Relaxed surfaces of Nb3NiSi3 (C2/m)

Miller indices refer to the conventional cell with roughly a = 9.6 Å, b = 3.7 Å, c = 12.5 Å, beta = 110.3°. A slab's termination, or an adsorbate's site, needn't be the most stable one. Unless it was free, the lattice is the bulk crystal's, which may come from another functional.

A (001) slab with Nb2Si4 beyond the crystal's formula (8 Nb, 2 Ni and 10 Si atoms), relaxed in r2SCAN:
20
Lattice="3.6422 0 0 1.8211 4.7772 0 0 0 31.7468" pbc="T T F"
Si 3.642 3.524 7.987
Si 1.821 4.606 9.003
Nb 1.821 1.864 9.196
Si 3.642 1.245 10.929
Nb 3.642 3.901 10.95
Nb 1.821 1.877 12.671
Si 1.821 4.541 12.762
Nb 3.642 3.721 14.422
Ni 3.642 0.981 14.649
Si 1.821 1.974 15.378
Si 1.821 4.209 16.369
Ni 1.821 0.425 17.097
Nb 3.642 2.462 17.325
Si 1.821 1.642 18.985
Nb 1.821 4.306 19.076
Si 1.821 0.161 20.818
Nb 3.642 2.282 20.797
Nb 1.821 4.32 22.551
Si 1.821 1.577 22.743
Si 3.642 2.659 23.76

A (001) slab with Nb2Ni2Si4 beyond the crystal's formula (20 Nb, 8 Ni and 22 Si atoms), relaxed in r2SCAN:
50
Lattice="5.1125 0 0 2.5178 6.8066 0 0 0 36.3815" pbc="T T F"
Si 2.272 2.839 8.178
Si 3.912 1.427 9.128
Si 2.611 4.998 9.059
Nb 5.081 3.798 9.235
Nb 1.298 0.591 9.281
Nb 6.178 6.249 10.791
Nb 2.38 2.86 10.921
Ni 3.629 5.27 11.115
Ni 4.912 1.879 11.184
Si 1.4 0.524 11.872
Si 5.229 3.95 11.853
Si 3.478 1.314 12.847
Si 2.201 4.748 12.828
Ni 3.781 3.384 13.561
Ni 7.59 6.796 13.582
Nb 1.221 2.421 13.816
Nb 5.033 5.809 13.797
Si 1.092 0.414 15.462
Nb 3.591 1.375 15.549
Si 4.897 3.817 15.463
Nb 2.293 4.766 15.542
Nb 1.06 2.352 17.28
Si 3.507 3.288 17.305
Nb 4.877 5.753 17.272
Si 7.323 6.687 17.297
Si 1.184 0.449 19.077
Nb 3.631 1.385 19.102
Si 4.999 3.857 19.085
Nb 2.332 4.791 19.11
Nb 1.1 2.362 20.832
Nb 4.916 5.778 20.839
Si 3.599 3.323 20.92
Si 7.424 6.727 20.919
Nb 3.47 1.316 22.565
Nb 2.176 4.735 22.584
Ni 0.91 0.353 22.821
Ni 4.731 3.748 22.8
Si 1.213 2.423 23.535
Si 5.008 5.796 23.553
Si 3.291 3.213 24.509
Si 7.093 6.593 24.529
Ni 4.892 1.858 25.197
Ni 3.58 5.273 25.267
Nb 2.311 0.877 25.46
Nb 6.143 4.295 25.59
Nb 3.393 3.146 27.1
Nb 7.24 6.746 27.146
Si 5.891 2.311 27.253
Si 4.597 5.546 27.322
Si 2.419 0.899 28.204

A (001) slab (6 Nb, 2 Ni and 6 Si atoms), relaxed in r2SCAN:
14
Lattice="3.6422 0 0 1.8211 4.7772 0 0 0 24.6944" pbc="T T F"
Si 1.821 0.546 7.212
Nb 1.821 3.26 7.66
Nb 3.642 1.394 9.116
Si 3.642 4.08 9.24
Nb 1.821 3.241 10.918
Ni 1.821 0.502 11.121
Si 3.642 1.511 11.839
Si 3.642 3.735 12.856
Ni 1.821 4.744 13.573
Nb 1.821 2.005 13.776
Si 3.642 1.166 15.455
Nb 3.642 3.851 15.579
Nb 1.821 1.986 17.035
Si 1.821 4.699 17.483

A (001) slab with Nb2Si6 beyond the crystal's formula (14 Nb, 4 Ni and 18 Si atoms), relaxed in r2SCAN:
36
Lattice="5.1125 0 0 2.5178 6.8066 0 0 0 31.9338" pbc="T T F"
Si 3.205 1.215 8.381
Si 3.532 3.393 9.117
Si 7.362 6.646 9.202
Nb 0.992 2.261 9.381
Si 4.951 3.948 10.91
Si 1.22 0.317 10.952
Nb 2.323 4.741 11.041
Nb 3.602 1.408 11.112
Nb 1.082 2.358 12.763
Si 3.615 3.327 12.839
Nb 4.902 5.765 12.8
Si 7.419 6.728 12.838
Nb 3.471 1.321 14.514
Nb 2.176 4.732 14.506
Ni 4.729 3.75 14.749
Ni 0.907 0.34 14.756
Si 1.197 2.401 15.459
Si 5.015 5.808 15.483
Si 3.28 3.201 16.451
Si 7.099 6.608 16.474
Ni 4.871 1.862 17.178
Ni 3.566 5.259 17.184
Nb 2.307 0.882 17.419
Nb 6.119 4.277 17.428
Si 0.876 2.281 19.095
Nb 3.393 3.244 19.134
Si 4.681 5.682 19.095
Nb 7.213 6.651 19.17
Nb 2.176 0.794 20.822
Nb 5.972 4.268 20.893
Si 4.557 1.886 20.982
Si 3.345 5.061 21.024
Nb 7.303 6.748 22.552
Si 0.934 2.363 22.732
Si 4.763 5.616 22.816
Si 2.573 0.987 23.553

A (001) slab with Nb12Si14 beyond the crystal's formula (24 Nb, 4 Ni and 26 Si atoms), relaxed in r2SCAN:
54
Lattice="5.1125 0 0 2.5178 6.8066 0 0 0 39.1329" pbc="T T F"
Si 2.158 4.657 8.247
Si 4.927 0.078 8.972
Si 3.719 3.081 9.017
Nb 4.924 5.601 9.335
Nb 1.117 2.417 9.372
Si 1.174 0.373 10.954
Nb 3.647 1.287 11.032
Si 4.934 3.768 11.029
Nb 2.354 4.749 11.027
Nb 1.061 2.284 12.803
Si 3.505 3.216 12.829
Nb 4.901 5.695 12.817
Si 7.373 6.631 12.814
Si 1.204 0.389 14.608
Nb 3.659 1.311 14.637
Si 5.015 3.787 14.601
Nb 2.353 4.735 14.647
Nb 1.126 2.306 16.365
Si 3.625 3.258 16.449
Nb 4.939 5.707 16.365
Si 7.444 6.664 16.455
Nb 3.497 1.261 18.113
Nb 2.199 4.664 18.115
Ni 0.943 0.287 18.343
Ni 4.756 3.689 18.337
Si 1.217 2.342 19.079
Si 5.034 5.743 19.078
Si 3.311 3.138 20.054
Si 7.125 6.543 20.055
Ni 4.885 1.791 20.796
Ni 3.585 5.193 20.79
Nb 2.329 0.816 21.018
Nb 6.143 4.218 21.02
Si 0.904 2.222 22.684
Si 4.714 5.622 22.678
Nb 3.402 3.174 22.768
Nb 7.219 6.58 22.768
Nb 2.176 0.745 24.486
Si 4.626 1.693 24.532
Nb 5.981 4.169 24.495
Si 3.324 5.091 24.525
Si 1.023 2.263 26.303
Nb 3.467 3.196 26.33
Si 4.786 5.655 26.319
Nb 7.258 6.591 26.316
Nb 2.174 0.731 28.106
Si 4.706 1.712 28.104
Nb 5.994 4.192 28.101
Si 3.354 5.107 28.179
Nb 3.411 3.062 29.761
Nb 7.235 6.686 29.798
Si 5.922 2.398 30.115
Si 4.714 5.402 30.161
Si 2.37 0.823 30.886

A (001) slab with Nb2Si2 beyond the crystal's formula (8 Nb, 2 Ni and 8 Si atoms), relaxed in r2SCAN:
18
Lattice="3.6422 0 0 1.8211 4.7772 0 0 0 28.3133" pbc="T T F"
Si 1.821 4.705 7.207
Nb 1.821 2 7.669
Si 3.642 1.221 9.21
Nb 3.642 3.871 9.178
Nb 1.821 1.871 10.976
Si 1.821 4.536 11.036
Nb 3.642 3.714 12.695
Ni 3.642 0.973 12.938
Si 1.821 1.974 13.661
Si 1.821 4.209 14.652
Ni 1.821 0.433 15.376
Nb 3.642 2.469 15.618
Si 1.821 1.647 17.277
Nb 1.821 4.312 17.338
Si 1.821 0.185 19.103
Nb 3.642 2.312 19.136
Nb 1.821 4.184 20.644
Si 1.821 1.478 21.107

A (001) slab with Nb2Si2 beyond the crystal's formula (14 Nb, 4 Ni and 14 Si atoms), relaxed in r2SCAN:
32
Lattice="5.1125 0 0 2.5178 6.8066 0 0 0 28.3133" pbc="T T F"
Si 7.403 6.554 7.337
Nb 4.92 5.855 7.763
Si 4.901 3.67 9.007
Si 1.031 0.698 9.072
Nb 3.551 1.22 9.334
Nb 2.248 4.818 9.336
Nb 4.89 5.749 10.926
Nb 1.086 2.407 10.994
Si 3.596 3.302 10.998
Si 7.429 6.719 11.049
Nb 3.469 1.339 12.719
Nb 2.172 4.711 12.72
Ni 0.909 0.361 12.932
Ni 4.704 3.749 12.938
Si 5.009 5.81 13.625
Si 1.194 2.416 13.678
Si 7.101 6.593 14.635
Si 3.286 3.199 14.688
Ni 4.868 1.841 15.381
Ni 3.592 5.26 15.375
Nb 2.308 0.864 15.594
Nb 6.123 4.298 15.594
Si 0.866 2.29 17.265
Si 4.7 5.707 17.316
Nb 7.209 6.602 17.319
Nb 3.405 3.26 17.387
Nb 2.227 0.983 18.979
Nb 6.048 4.191 18.977
Si 4.746 1.505 19.242
Si 3.395 5.34 19.307
Nb 3.375 3.154 20.551
Si 6.005 2.455 20.976
